Relaxed structures from a DFT study of the gas-phase addition Ta((CH3)3CN)(N(CH3)2)3 + CH3OH → Ta((CH3)3CNH)(N(CH3)2)3(CH3O)

They can include metastable forms and fragments. Learned potentials proposed many of the starting structures.

A free molecule (11 C, 31 H, 4 N, 1 O and 1 Ta atoms, singlet), relaxed in ωB97X-D3(BJ):
48
pbc="F F F"
Ta -0.456 0.01 -0.161
C 3.914 -0.112 0.576
H 4.12 0.684 -0.159
H 4.01 -1.087 0.071
H 4.685 -0.057 1.361
C 2.51 0.053 1.174
C 2.412 1.419 1.868
H 2.6 2.228 1.144
H 1.408 1.553 2.294
H 3.152 1.502 2.681
C 2.259 -1.072 2.188
H 2.314 -2.053 1.689
H 1.263 -0.961 2.637
H 3.011 -1.049 2.994
N 1.537 -0.027 0.068
H 2.011 -0.143 -0.817
C -0.065 0.731 -3.189
H -0.722 0.52 -4.056
H -0.322 1.72 -2.79
H 0.972 0.784 -3.576
N -0.191 -0.285 -2.162
C 0.222 -1.578 -2.681
H 1.276 -1.554 -3.024
H -0.394 -1.887 -3.549
H 0.142 -2.355 -1.908
C -0.972 2.972 0.02
H -1.767 3.467 0.611
H -0.108 2.817 0.683
H -0.665 3.673 -0.78
N -1.426 1.708 -0.526
C -2.603 1.83 -1.361
H -2.882 0.851 -1.779
H -3.465 2.214 -0.784
H -2.436 2.521 -2.21
C -1.338 -2.613 1.08
H -0.66 -2.196 1.837
H -2.302 -2.846 1.571
H -0.908 -3.57 0.724
N -1.52 -1.676 -0.017
C -2.464 -2.174 -0.999
H -2.148 -3.154 -1.407
H -2.553 -1.474 -1.841
H -3.466 -2.31 -0.551
C -1.628 0.605 2.637
H -1.252 0.981 3.606
H -2.239 -0.297 2.834
H -2.298 1.372 2.203
O -0.57 0.314 1.775

The reactants' complex (11 C, 31 H, 4 N, 1 O and 1 Ta atoms, singlet), relaxed in ωB97X-D3(BJ):
48
pbc="F F F"
Ta -0.474 -0.178 -0.51
C 2.867 1.494 1.133
H 3.95 1.571 1.326
H 2.331 1.688 2.075
H 2.589 2.274 0.407
C 2.506 0.105 0.584
C 3.238 -0.139 -0.744
H 2.963 0.634 -1.478
H 2.956 -1.12 -1.158
H 4.332 -0.117 -0.608
C 2.89 -0.98 1.601
H 2.359 -0.826 2.553
H 2.623 -1.976 1.212
H 3.974 -0.965 1.802
N 1.078 0.046 0.35
C -1.161 -2.32 1.664
H -0.106 -2.162 1.92
H -1.324 -3.397 1.47
H -1.77 -2.038 2.543
N -1.518 -1.529 0.499
C -2.913 -1.682 0.122
H -3.596 -1.361 0.932
H -3.151 -1.077 -0.77
H -3.15 -2.733 -0.127
C -2.534 1.786 -1.391
H -2.411 2.567 -2.166
H -3.401 2.07 -0.764
H -2.788 0.851 -1.918
N -1.321 1.629 -0.606
C -0.898 2.872 0.011
H -0.681 3.643 -0.754
H 0.009 2.709 0.606
H -1.684 3.28 0.676
C 0.431 -0.007 -3.35
H 0.601 1 -2.934
H -0.154 0.112 -4.282
H 1.419 -0.428 -3.62
N -0.27 -0.842 -2.39
C -0.52 -2.183 -2.88
H -1.051 -2.777 -2.121
H -1.14 -2.166 -3.798
H 0.421 -2.712 -3.127
C -1.217 1.029 3.15
H -1.912 0.537 2.443
H -1.183 2.106 2.902
H -1.63 0.926 4.165
O 0.065 0.435 3.139
H 0.355 0.35 2.21
